Relaxed structures from a DFT study of Cl on O's site in amorphous In-Zn oxide (In:Zn = 5:1)

They can include metastable forms and reference structures, such as a clean host or a free molecule. Learned potentials proposed many of the starting structures, and made any amorphous part.

A periodic cell (ClIn60O101Zn12, charge +1), relaxed in r2SCAN:
174
Lattice="13.2983 0 0 0 13.2983 0 0 0 13.2983" pbc="T T T"
In 1.114 8.539 0.007
O 5.928 11.224 0.066
In 12.549 5.329 0.207
O 11.001 6.915 0.168
Zn 6.297 13.153 0.227
In 0.746 11.726 0.324
In 6.745 5.436 0.433
In 4.111 7.454 0.407
In 7.932 10.462 0.407
O 0.752 0.629 0.563
O 0.484 3.691 0.554
O 8.564 8.424 0.647
In 10.984 9.09 0.597
O 3.246 2.651 0.826
O 2.948 12.177 0.807
In 10.124 13.095 0.889
O 0.496 6.85 0.993
O 12.965 9.884 0.967
O 2.889 8.956 1.124
O 10.082 10.945 1.244
O 3.268 5.508 1.381
O 11.477 1.42 1.732
Zn 10.499 3.32 1.691
O 5.768 7.131 1.67
O 6.071 0.956 1.808
O 8.377 5.804 1.838
Zn 10.247 6.094 1.831
In 5.055 2.701 1.97
In 1.86 3.775 2.122
O 5.99 4.531 2.272
O 11.576 4.831 2.355
O 0.819 11.828 2.506
In 0.115 0.576 2.647
O 8.917 2.719 2.554
In 7.495 7.902 2.571
O 7.65 10.084 2.637
In 1.274 7.211 2.816
Zn 2.822 11.88 2.783
O 9.247 13.073 2.816
Zn 4.626 5.939 2.901
Cl 10.29 8.155 2.945
Zn 13.045 10.279 2.974
In 7.514 1.078 3.233
O 0.873 2.341 3.312
In 9.567 10.97 3.315
In 7.779 4.44 3.396
O 3.586 3.175 3.458
O 1.06 5.228 3.555
In 10.488 1.396 3.745
O 3.095 7.323 3.734
O 0.178 8.602 3.83
O 4.172 10.931 3.844
O 3.029 0.118 3.898
O 11.947 13.214 3.919
O 11.457 10.445 4.194
O 6.522 2.76 4.306
O 7.643 6.669 4.324
In 12.384 4.653 4.385
O 5.8 8.671 4.446
In 6.486 10.628 4.421
O 6.631 12.795 4.389
In 3.734 9.063 4.669
In 2.284 1.822 4.796
O 11.434 2.872 4.841
O 4.687 5.546 4.852
O 8.765 1.369 4.97
In 2.476 5.466 5.128
O 11.27 6.26 5.078
In 11.779 8.348 5.069
In 4.625 12.828 5.102
In 4.776 3.465 5.241
O 8.676 4.351 5.228
O 8.542 10.954 5.156
Zn 6.037 6.97 5.411
In 11.988 12.03 5.578
In 9.234 6.244 5.748
O 4.252 1.411 5.962
O 2.718 3.6 6.034
In 8.277 12.953 5.953
O 0.738 1.285 6.135
O 9.87 8.293 6.09
In 7.706 2.797 6.23
O 0.184 4.742 6.237
O 5.517 11.413 6.417
O 10.645 0.177 6.49
O 2.064 6.8 6.545
O 0.423 11.468 6.529
O 3.44 9.266 6.682
In 11.093 2.217 6.756
Zn 9.218 10.055 6.825
O 12.621 8.233 6.963
O 5.827 3.638 7.129
O 11.062 10.822 7.141
O 7.028 0.957 7.282
In 0.985 3.098 7.333
O 5.673 7.111 7.307
O 9.311 2.928 7.51
In 0.216 6.409 7.521
In 1.1 13.171 7.647
O 8.579 11.863 7.703
In 3.467 7.479 7.848
In 5.022 1.668 7.868
O 8.912 6.203 7.887
In 12.879 10.076 7.93
In 4.098 10.715 8.034
In 10.435 7.68 8.078
O 12.328 2.736 8.245
In 6.702 12.198 8.377
In 10.515 12.486 8.389
O 2.106 1.627 8.485
In 5.836 5.281 8.5
Zn 6.883 8.382 8.468
O 8.7 9.067 8.501
O 2.431 11.855 8.588
O 4.786 12.958 8.551
O 11.849 6.154 8.862
O 12.641 12.856 8.873
O 6.019 10.2 8.972
O 1.4 7.152 9.128
O 0.986 4.211 9.209
O 3.989 5.923 9.332
In 8.922 2.645 9.449
O 11.449 9.01 9.378
O 3.704 8.865 9.464
O 10.05 0.895 9.679
O 7.178 4.061 9.705
O 0.61 10.281 9.698
In 12.159 4.142 9.802
O 6.659 6.926 9.825
O 4.919 2.157 9.884
In 8.518 5.777 9.983
In 1.711 2.378 10.347
O 10.082 4.188 10.308
O 10.171 11.713 10.345
In 1.831 8.746 10.407
In 9.53 9.669 10.376
In 1.819 5.638 10.522
O 6.863 12.665 10.482
In 4.62 0.142 10.583
In 1.845 11.837 10.581
In 12.01 0.306 10.691
O 9.706 7.332 10.756
In 11.84 7.284 10.772
In 4.782 7.364 10.758
O 12.985 2.195 11.075
Zn 12.45 10.299 11.1
In 6.046 10.579 11.095
O 4.073 11.481 11.123
O 2.455 0.541 11.233
In 8.826 13.183 11.214
In 6.268 2.729 11.332
O 2.625 3.924 11.395
O 12.922 5.504 11.383
O 8.261 2.11 11.462
O 0.048 8.43 11.564
O 7.93 10.025 11.635
O 13.231 12.085 11.684
O 2.642 7.225 11.814
O 10.917 9.547 11.952
Zn 9.42 3.732 12.146
O 4.986 8.908 12.203
O 1.91 10.334 12.24
O 8.267 5.358 12.254
O 5.09 6.051 12.438
O 10.924 0.601 12.462
O 5.037 0.92 12.475
Zn 9.123 7.118 12.638
In 3.808 4.394 12.939
O 5.78 3.572 13.128
In 3.89 10.542 13.14
In 12.551 2.096 13.176
O 11.021 3.681 13.164
O 8.27 12.707 13.215
In 2.958 0.806 13.27

A periodic cell (ClIn60O101Zn12, charge +1), relaxed in HSE06:
174
Lattice="13.2983 0 0 0 13.2983 0 0 0 13.2983" pbc="T T T"
In 1.126 8.534 0.002
O 5.932 11.206 0.067
In 12.551 5.334 0.21
O 11.011 6.929 0.201
Zn 6.295 13.142 0.228
In 0.759 11.724 0.32
In 6.747 5.42 0.428
In 4.134 7.453 0.402
In 7.928 10.448 0.398
O 0.747 0.619 0.562
O 0.466 3.693 0.58
O 8.557 8.42 0.647
In 10.991 9.103 0.589
O 3.247 2.639 0.812
O 2.949 12.17 0.805
In 10.11 13.087 0.886
O 0.522 6.846 0.988
O 12.971 9.882 0.95
O 2.913 8.951 1.079
O 10.068 10.939 1.245
O 3.283 5.482 1.374
O 11.475 1.409 1.742
Zn 10.53 3.318 1.719
O 5.779 7.107 1.668
O 6.107 0.978 1.801
O 8.384 5.785 1.842
In 5.048 2.686 1.948
Zn 10.256 6.113 1.862
In 1.865 3.752 2.125
O 6.019 4.488 2.246
O 11.58 4.842 2.38
O 0.81 11.829 2.494
In 0.102 0.566 2.636
O 8.938 2.713 2.582
In 7.508 7.887 2.552
O 7.641 10.069 2.633
In 1.234 7.188 2.834
Zn 2.821 11.893 2.791
O 9.249 13.069 2.81
Zn 4.632 5.89 2.873
Cl 10.281 8.188 2.945
Zn 13.024 10.282 2.965
In 7.521 1.083 3.241
O 0.914 2.297 3.293
In 9.544 10.969 3.313
O 3.608 3.148 3.445
In 7.791 4.423 3.39
O 1.063 5.208 3.567
In 10.489 1.385 3.757
O 3.045 7.342 3.751
O 0.128 8.587 3.805
O 4.168 10.921 3.85
O 11.962 13.235 3.944
O 3.028 0.098 3.95
O 11.436 10.466 4.196
O 6.534 2.757 4.321
O 7.657 6.702 4.319
In 12.372 4.664 4.411
In 6.463 10.625 4.395
O 6.613 12.789 4.376
O 5.775 8.683 4.463
In 3.724 9.064 4.675
In 2.284 1.812 4.807
O 11.422 2.88 4.843
O 4.681 5.53 4.818
O 8.768 1.341 4.975
In 2.487 5.472 5.121
O 11.249 6.271 5.066
In 11.766 8.354 5.074
O 8.514 10.954 5.146
In 4.628 12.834 5.123
In 4.775 3.453 5.236
O 8.633 4.379 5.239
Zn 6.029 6.969 5.389
In 11.975 12.038 5.587
In 9.228 6.259 5.746
In 8.229 12.941 5.943
O 4.261 1.417 5.979
O 2.706 3.601 6.006
O 9.884 8.297 6.111
O 0.757 1.304 6.158
In 7.71 2.794 6.221
O 0.172 4.763 6.253
O 5.501 11.427 6.424
O 10.67 0.19 6.51
O 2.1 6.762 6.574
O 0.397 11.495 6.554
O 3.447 9.264 6.686
In 11.091 2.22 6.754
Zn 9.22 10.07 6.827
O 12.655 8.26 6.94
O 5.829 3.642 7.122
O 11.057 10.839 7.154
O 7.027 0.954 7.258
In 0.98 3.113 7.34
O 5.681 7.096 7.296
O 9.302 2.899 7.507
In 0.229 6.441 7.512
O 8.566 11.886 7.693
In 1.076 13.187 7.672
In 3.495 7.479 7.847
In 5.07 1.662 7.865
O 8.927 6.213 7.887
In 12.869 10.087 7.931
In 4.085 10.722 8.029
In 10.421 7.691 8.089
O 12.307 2.784 8.23
In 6.697 12.18 8.388
In 10.505 12.502 8.393
O 2.04 1.638 8.517
In 5.841 5.284 8.488
Zn 6.881 8.386 8.478
O 8.7 9.078 8.513
O 2.437 11.878 8.594
O 4.802 12.969 8.565
O 11.86 6.183 8.85
O 12.622 12.867 8.895
O 5.998 10.204 8.975
O 1.393 7.138 9.137
O 0.973 4.208 9.23
O 4.01 5.926 9.323
O 11.447 9.009 9.371
In 8.957 2.657 9.451
O 3.697 8.851 9.459
O 10.047 0.894 9.7
O 7.196 4.081 9.688
O 0.624 10.27 9.683
In 12.155 4.184 9.775
O 6.656 6.924 9.821
O 4.966 2.143 9.877
In 8.517 5.792 9.98
O 10.089 4.206 10.3
O 10.138 11.715 10.332
In 1.678 2.378 10.372
In 1.831 8.733 10.394
In 9.534 9.677 10.382
In 1.811 5.635 10.521
O 6.868 12.649 10.479
In 4.624 0.147 10.589
In 1.854 11.831 10.579
In 12.009 0.298 10.713
O 9.724 7.323 10.757
In 11.853 7.297 10.753
In 4.776 7.353 10.757
O 12.979 2.173 11.1
Zn 12.476 10.29 11.108
In 6.047 10.576 11.096
O 4.083 11.485 11.125
O 2.457 0.538 11.232
In 8.814 13.18 11.204
In 6.295 2.767 11.295
O 8.265 2.123 11.439
O 2.614 3.928 11.397
O 12.899 5.515 11.385
O 0.059 8.426 11.564
O 7.925 10.015 11.633
O 13.246 12.076 11.684
O 2.642 7.216 11.793
O 10.924 9.545 11.947
Zn 9.438 3.751 12.141
O 4.983 8.904 12.183
O 1.913 10.337 12.232
O 8.263 5.363 12.257
O 5.087 6.052 12.445
O 10.943 0.583 12.485
O 5.016 0.891 12.486
Zn 9.146 7.111 12.643
In 3.806 4.389 12.93
O 5.771 3.576 13.082
In 3.891 10.541 13.123
In 12.548 2.094 13.188
O 11.023 3.683 13.183
O 8.277 12.702 13.198
In 2.957 0.793 13.26

A periodic cell (In60O102Zn12), relaxed in r2SCAN:
174
Lattice="13.2983 0 0 0 13.2983 0 0 0 13.2983" pbc="T T T"
O 5.923 11.239 0.057
Zn 6.291 13.164 0.222
In 12.517 5.333 0.264
In 0.733 11.719 0.323
O 11.049 6.886 0.387
In 7.923 10.454 0.395
O 0.495 3.696 0.542
In 6.817 5.456 0.468
In 4.252 7.518 0.476
O 0.753 0.632 0.559
O 8.603 8.415 0.555
O 3.256 2.686 0.814
In 10.923 9.023 0.76
O 2.942 12.195 0.795
O 0.62 6.793 0.947
In 10.107 13.093 0.906
O 12.985 9.873 0.951
O 2.932 8.972 1.096
O 10.048 10.955 1.194
O 3.359 5.551 1.421
O 11.486 1.388 1.733
Zn 10.42 3.468 1.684
O 5.937 7.157 1.705
O 6.07 0.963 1.806
O 8.607 5.777 1.895
In 5.075 2.725 1.95
In 1.867 3.789 2.113
O 6.071 4.528 2.266
O 11.659 4.812 2.337
Zn 10.492 6.406 2.425
In 7.864 7.854 2.516
O 0.814 11.834 2.506
In 0.108 0.583 2.644
O 8.93 2.7 2.552
O 7.623 10.04 2.606
In 1.299 7.212 2.793
O 10.223 8.399 2.83
Zn 2.817 11.902 2.769
O 9.252 13.025 2.842
Zn 4.756 5.975 2.895
Zn 13.066 10.261 2.947
In 7.516 1.034 3.232
O 0.866 2.361 3.305
In 9.575 10.778 3.267
O 3.6 3.184 3.444
In 7.835 4.429 3.396
O 1.089 5.235 3.561
In 10.484 1.394 3.708
O 0.079 8.534 3.747
O 3.095 7.376 3.764
O 4.148 10.95 3.838
O 3.01 0.132 3.902
O 11.991 13.278 3.989
O 11.476 10.476 4.165
O 6.514 2.729 4.292
O 7.626 6.689 4.308
In 12.393 4.619 4.35
In 6.488 10.611 4.386
O 6.619 12.764 4.397
O 11.012 6.245 4.591
O 5.724 8.738 4.649
In 3.688 9.122 4.74
In 2.265 1.84 4.796
O 11.377 2.882 4.844
O 4.732 5.544 4.824
In 11.516 8.338 4.77
O 8.765 1.352 4.963
In 2.56 5.518 5.063
O 8.547 10.913 5.134
In 4.611 12.834 5.104
In 4.777 3.455 5.228
O 8.6 4.34 5.279
Zn 6.043 7 5.412
In 11.964 12.014 5.581
In 9.15 6.236 5.749
In 8.33 12.914 5.929
O 4.218 1.426 5.959
O 2.67 3.644 5.999
O 9.78 8.26 6.046
O 0.719 1.317 6.145
In 7.674 2.744 6.231
O 0.011 4.763 6.252
O 5.448 11.428 6.442
O 10.619 0.145 6.519
O 0.398 11.465 6.545
O 2.07 6.741 6.552
O 3.297 9.289 6.738
In 11.086 2.189 6.753
O 12.46 8.174 6.786
Zn 9.181 10.031 6.839
O 5.796 3.629 7.133
O 11.039 10.788 7.139
O 6.986 0.923 7.25
In 0.954 3.142 7.324
O 5.659 7.103 7.317
O 9.288 2.868 7.509
In 0.193 6.458 7.48
O 8.559 11.839 7.701
In 1.067 13.191 7.652
In 4.974 1.678 7.875
O 8.936 6.181 7.895
In 3.45 7.473 7.862
In 12.862 9.98 7.857
In 10.449 7.675 8.03
In 4.066 10.725 8.053
O 12.309 2.739 8.249
In 6.668 12.217 8.335
In 10.512 12.43 8.414
O 2.097 1.666 8.478
In 5.827 5.279 8.509
Zn 6.877 8.386 8.485
O 8.715 9.034 8.533
O 2.408 11.89 8.598
O 4.754 12.98 8.563
O 11.858 6.162 8.857
O 12.622 12.905 8.878
O 6.014 10.205 8.954
O 1.388 7.182 9.091
O 0.973 4.229 9.214
O 3.984 5.925 9.337
O 11.456 8.973 9.362
In 8.907 2.616 9.452
O 3.714 8.877 9.466
O 10.01 0.843 9.689
O 7.174 4.064 9.709
O 0.563 10.281 9.656
In 12.145 4.157 9.801
O 6.657 6.923 9.835
O 4.905 2.176 9.894
In 8.52 5.774 10.006
O 10.07 4.159 10.303
In 1.707 2.408 10.351
In 1.832 8.777 10.378
In 9.557 9.59 10.445
O 10.211 11.65 10.375
In 1.777 5.671 10.532
O 6.847 12.676 10.453
In 4.601 0.156 10.589
In 1.796 11.851 10.571
In 11.993 0.323 10.703
O 9.723 7.277 10.826
In 11.851 7.299 10.779
In 4.766 7.363 10.776
O 12.981 2.203 11.088
Zn 12.425 10.281 11.129
In 6.046 10.6 11.07
O 4.067 11.488 11.101
O 2.439 0.556 11.231
In 8.815 13.119 11.213
In 6.256 2.737 11.345
O 2.627 3.963 11.402
O 12.896 5.51 11.401
O 8.241 2.09 11.457
O 0.095 8.419 11.539
O 7.947 10.121 11.615
O 13.208 12.077 11.684
O 2.67 7.234 11.768
O 10.963 9.406 12.023
Zn 9.418 3.657 12.141
O 5.013 8.931 12.196
O 1.908 10.349 12.22
O 8.291 5.296 12.282
O 10.906 0.599 12.467
O 5.025 0.936 12.479
O 5.138 6.095 12.477
Zn 9.292 6.938 12.77
In 3.815 4.462 12.942
O 5.78 3.604 13.133
In 3.887 10.567 13.114
In 12.531 2.105 13.198
O 11.011 3.663 13.163
O 8.251 12.73 13.218
In 2.935 0.835 13.27
In 1.139 8.528 13.29

A periodic cell (ClIn60O101Zn12, charge -1), relaxed in r2SCAN:
174
Lattice="13.2983 0 0 0 13.2983 0 0 0 13.2983" pbc="T T T"
O 5.94 11.243 0.052
In 12.584 5.317 0.199
In 0.81 8.795 0.24
In 0.732 11.927 0.223
Zn 6.416 13.169 0.213
In 3.974 7.444 0.417
In 7.783 10.216 0.447
O 0.865 0.737 0.508
O 0.507 3.683 0.529
In 6.776 5.563 0.465
O 7.982 8.112 0.609
In 11.486 9.827 0.68
O 3.313 2.673 0.817
O 3.021 12.239 0.809
In 10.274 12.989 0.84
O 0.589 6.836 0.92
O 2.786 8.991 1.103
O 12.09 11.906 1.057
O 9.702 10.769 1.196
O 3.222 5.473 1.392
O 11.504 1.473 1.734
Zn 10.512 3.334 1.686
Zn 10.264 6.15 1.705
O 6.082 0.941 1.815
O 5.582 7.134 1.775
O 8.419 5.704 1.864
In 5.111 2.715 1.975
In 1.861 3.713 2.108
O 5.998 4.552 2.297
O 11.568 4.868 2.343
In 0.055 0.452 2.535
O 0.978 11.729 2.511
O 8.942 2.689 2.563
In 7.346 7.845 2.665
O 7.524 10.006 2.703
In 1.216 7.168 2.798
Cl 10.219 8.188 2.792
Zn 2.917 11.867 2.778
O 9.32 13.031 2.804
Zn 4.556 5.885 2.923
Zn 13.087 10.398 3.127
In 7.569 1.033 3.195
O 0.904 2.207 3.223
In 9.467 10.919 3.287
O 3.594 3.138 3.449
In 7.804 4.396 3.4
O 1.025 5.18 3.54
In 10.523 1.38 3.714
O 2.998 7.314 3.775
O 0.081 8.596 3.761
O 3.094 0.081 3.94
O 4.218 10.89 3.873
O 12.022 13.257 4.001
O 11.4 10.455 4.188
O 6.516 2.728 4.3
In 12.337 4.669 4.375
O 7.593 6.609 4.371
O 6.659 12.776 4.389
O 5.761 8.616 4.514
In 6.439 10.589 4.475
In 3.701 9.03 4.687
In 2.259 1.779 4.756
O 11.431 2.873 4.846
O 4.614 5.525 4.877
O 8.786 1.352 4.952
In 11.68 8.328 5.014
O 11.201 6.256 5.054
In 4.676 12.851 5.141
In 4.756 3.447 5.235
In 2.396 5.451 5.152
O 8.523 10.917 5.168
O 8.676 4.332 5.25
Zn 5.982 6.908 5.447
In 11.942 12.02 5.603
In 9.195 6.232 5.794
In 8.294 12.935 5.937
O 4.249 1.419 5.992
O 2.677 3.568 6.001
O 0.722 1.297 6.126
O 9.835 8.277 6.121
In 7.697 2.766 6.21
O 0.182 4.792 6.223
O 5.533 11.408 6.44
O 10.608 0.162 6.504
O 0.414 11.444 6.494
O 2.063 6.808 6.569
O 3.436 9.261 6.704
In 11.077 2.198 6.752
Zn 9.21 10.039 6.844
O 12.574 8.219 6.924
O 5.829 3.642 7.121
O 11.064 10.8 7.161
O 7.024 0.936 7.255
In 0.969 3.107 7.316
O 5.689 7.116 7.339
O 9.297 2.92 7.498
In 0.222 6.436 7.567
In 1.094 13.169 7.606
O 8.579 11.849 7.694
In 5.038 1.68 7.881
O 8.928 6.216 7.938
In 3.451 7.482 7.897
In 12.91 10.042 7.908
In 10.464 7.696 8.138
In 4.114 10.702 8.054
O 12.308 2.792 8.223
In 6.723 12.206 8.395
In 10.5 12.466 8.405
O 2.088 1.631 8.471
In 5.857 5.29 8.505
Zn 6.911 8.393 8.499
O 8.73 9.082 8.543
O 2.453 11.884 8.53
O 4.809 12.968 8.566
O 12.619 12.895 8.796
O 11.874 6.216 8.934
O 6.04 10.208 8.983
O 1.45 7.187 9.139
O 1.016 4.24 9.171
O 4.019 5.916 9.33
O 11.49 9.057 9.433
In 8.953 2.703 9.451
O 3.723 8.892 9.493
O 10.051 0.918 9.633
O 7.191 4.097 9.703
O 0.694 10.243 9.652
In 12.19 4.184 9.81
O 4.962 2.175 9.89
O 6.666 6.956 9.854
In 8.516 5.822 10.05
In 1.762 2.393 10.337
O 10.111 4.237 10.312
In 9.561 9.69 10.438
O 10.161 11.73 10.362
In 1.832 5.64 10.527
In 1.875 8.732 10.516
In 1.89 11.857 10.526
O 6.898 12.661 10.493
In 4.687 0.154 10.598
In 12.038 0.392 10.622
In 4.798 7.364 10.793
O 9.695 7.415 10.778
O 13.03 2.257 11.035
In 11.812 7.302 10.986
Zn 12.474 10.314 10.977
In 6.056 10.582 11.112
O 4.082 11.493 11.108
O 2.531 0.566 11.216
In 8.876 13.266 11.244
O 8.287 2.167 11.435
In 6.296 2.776 11.354
O 2.684 3.928 11.381
O 12.998 5.504 11.372
O 13.276 12.154 11.509
O 0.117 8.433 11.618
O 7.922 9.962 11.656
O 2.754 7.162 11.76
O 11.003 9.57 12.022
Zn 9.439 3.795 12.166
O 8.275 5.385 12.246
O 4.947 8.94 12.23
O 1.866 10.431 12.268
O 10.947 0.701 12.381
O 5.133 0.952 12.469
O 5.115 6.091 12.495
Zn 9.161 7.214 12.698
In 3.849 4.415 12.945
In 12.549 2.106 13.148
O 5.833 3.627 13.148
In 3.86 10.559 13.145
O 11.042 3.675 13.156
O 8.347 12.849 13.21
In 3.054 0.841 13.252
O 11.02 6.768 13.268

A periodic cell (ClIn60O101Zn12, charge -1), relaxed in HSE06:
174
Lattice="13.2983 0 0 0 13.2983 0 0 0 13.2983" pbc="T T T"
O 11.021 6.761 0
O 5.955 11.226 0.052
In 12.582 5.324 0.199
In 0.81 8.787 0.241
In 0.712 11.935 0.219
Zn 6.427 13.162 0.209
In 3.986 7.443 0.416
In 7.77 10.172 0.446
O 0.859 0.729 0.508
In 6.778 5.548 0.46
O 0.49 3.69 0.553
O 7.985 8.089 0.616
In 11.466 9.833 0.656
O 3.315 2.659 0.803
O 3.041 12.24 0.816
In 10.272 12.993 0.832
O 0.587 6.84 0.938
O 12.068 11.889 1.036
O 2.796 8.985 1.057
O 9.677 10.757 1.188
O 3.231 5.448 1.383
O 11.511 1.465 1.747
Zn 10.541 3.329 1.712
Zn 10.272 6.156 1.742
O 6.114 0.96 1.808
O 5.587 7.113 1.777
O 8.419 5.684 1.865
In 5.104 2.7 1.956
In 1.867 3.702 2.107
O 6.022 4.514 2.271
O 11.572 4.87 2.375
In 0.055 0.458 2.537
O 0.962 11.744 2.497
O 8.96 2.679 2.586
In 7.349 7.829 2.661
O 7.512 9.983 2.704
In 1.177 7.157 2.824
Cl 10.204 8.204 2.812
Zn 2.908 11.884 2.788
O 9.322 13.024 2.796
Zn 4.566 5.838 2.897
Zn 13.058 10.405 3.104
In 7.577 1.033 3.199
O 0.945 2.182 3.212
In 9.449 10.918 3.278
O 3.616 3.117 3.439
In 7.815 4.377 3.391
O 1.03 5.169 3.554
In 10.526 1.363 3.724
O 0.045 8.597 3.747
O 2.951 7.337 3.795
O 4.205 10.877 3.879
O 3.086 0.063 3.998
O 12.036 13.266 4.011
O 11.379 10.473 4.189
O 6.53 2.729 4.312
In 12.329 4.672 4.4
O 7.603 6.635 4.375
O 6.642 12.772 4.38
O 5.74 8.626 4.53
In 6.417 10.587 4.455
In 3.693 9.031 4.699
In 2.263 1.776 4.769
O 11.425 2.871 4.848
O 4.609 5.51 4.847
O 8.789 1.324 4.951
In 11.677 8.333 5.021
In 2.409 5.453 5.146
O 11.196 6.264 5.055
In 4.759 3.436 5.232
O 8.499 10.917 5.155
In 4.679 12.857 5.165
O 8.65 4.354 5.251
Zn 5.972 6.907 5.434
In 11.935 12.025 5.606
In 9.197 6.242 5.791
In 8.26 12.923 5.927
O 4.271 1.427 6.01
O 2.671 3.567 5.98
O 0.745 1.309 6.145
O 9.857 8.278 6.142
In 7.709 2.765 6.196
O 0.177 4.804 6.236
O 5.516 11.412 6.444
O 10.628 0.17 6.514
O 0.391 11.469 6.522
O 2.099 6.764 6.599
O 3.438 9.254 6.713
In 11.079 2.197 6.751
Zn 9.217 10.049 6.841
O 12.614 8.241 6.903
O 5.84 3.647 7.113
O 7.037 0.934 7.235
O 11.061 10.816 7.17
In 0.966 3.118 7.323
O 5.693 7.099 7.335
O 9.294 2.894 7.492
In 0.233 6.458 7.556
In 1.074 13.181 7.631
O 8.569 11.865 7.681
In 5.104 1.676 7.876
O 8.943 6.221 7.935
In 3.47 7.479 7.904
In 12.9 10.048 7.907
In 10.452 7.7 8.148
In 4.099 10.703 8.052
O 12.293 2.833 8.207
In 6.721 12.182 8.404
In 10.491 12.48 8.404
O 2.019 1.637 8.503
In 5.861 5.291 8.5
Zn 6.906 8.395 8.513
O 8.728 9.089 8.549
O 2.462 11.907 8.545
O 4.832 12.98 8.57
O 12.598 12.915 8.81
O 11.887 6.24 8.921
O 6.018 10.212 8.992
O 1.45 7.174 9.143
O 1.007 4.24 9.186
O 4.04 5.92 9.329
In 8.979 2.717 9.445
O 11.487 9.053 9.423
O 3.713 8.882 9.493
O 10.049 0.921 9.646
O 0.704 10.237 9.638
O 7.205 4.114 9.687
In 12.19 4.217 9.788
O 5.004 2.163 9.878
O 6.661 6.955 9.858
In 8.513 5.832 10.047
O 10.119 4.248 10.301
O 10.12 11.73 10.342
In 1.738 2.398 10.359
In 9.558 9.694 10.439
In 1.822 5.639 10.528
In 1.87 8.719 10.502
In 1.894 11.856 10.533
O 6.902 12.645 10.488
In 4.688 0.157 10.594
In 12.04 0.405 10.631
In 4.793 7.358 10.797
O 9.711 7.403 10.775
In 11.822 7.318 10.966
Zn 12.493 10.318 10.974
O 13.027 2.258 11.05
In 6.056 10.586 11.12
O 4.088 11.501 11.116
O 2.537 0.571 11.218
In 8.867 13.268 11.226
In 6.315 2.787 11.33
O 8.289 2.179 11.403
O 2.674 3.935 11.383
O 12.98 5.519 11.371
O 13.28 12.16 11.497
O 0.126 8.435 11.619
O 2.753 7.155 11.744
O 7.916 9.948 11.657
O 11.01 9.57 12.002
Zn 9.457 3.804 12.157
O 8.269 5.382 12.242
O 4.939 8.944 12.218
O 1.852 10.46 12.278
O 10.979 0.704 12.393
O 5.13 0.933 12.464
O 5.109 6.097 12.507
Zn 9.174 7.186 12.701
In 3.849 4.41 12.936
O 5.821 3.632 13.104
In 3.853 10.563 13.133
In 3.059 0.825 13.245
In 12.55 2.11 13.155
O 11.043 3.675 13.174
O 8.37 12.902 13.19
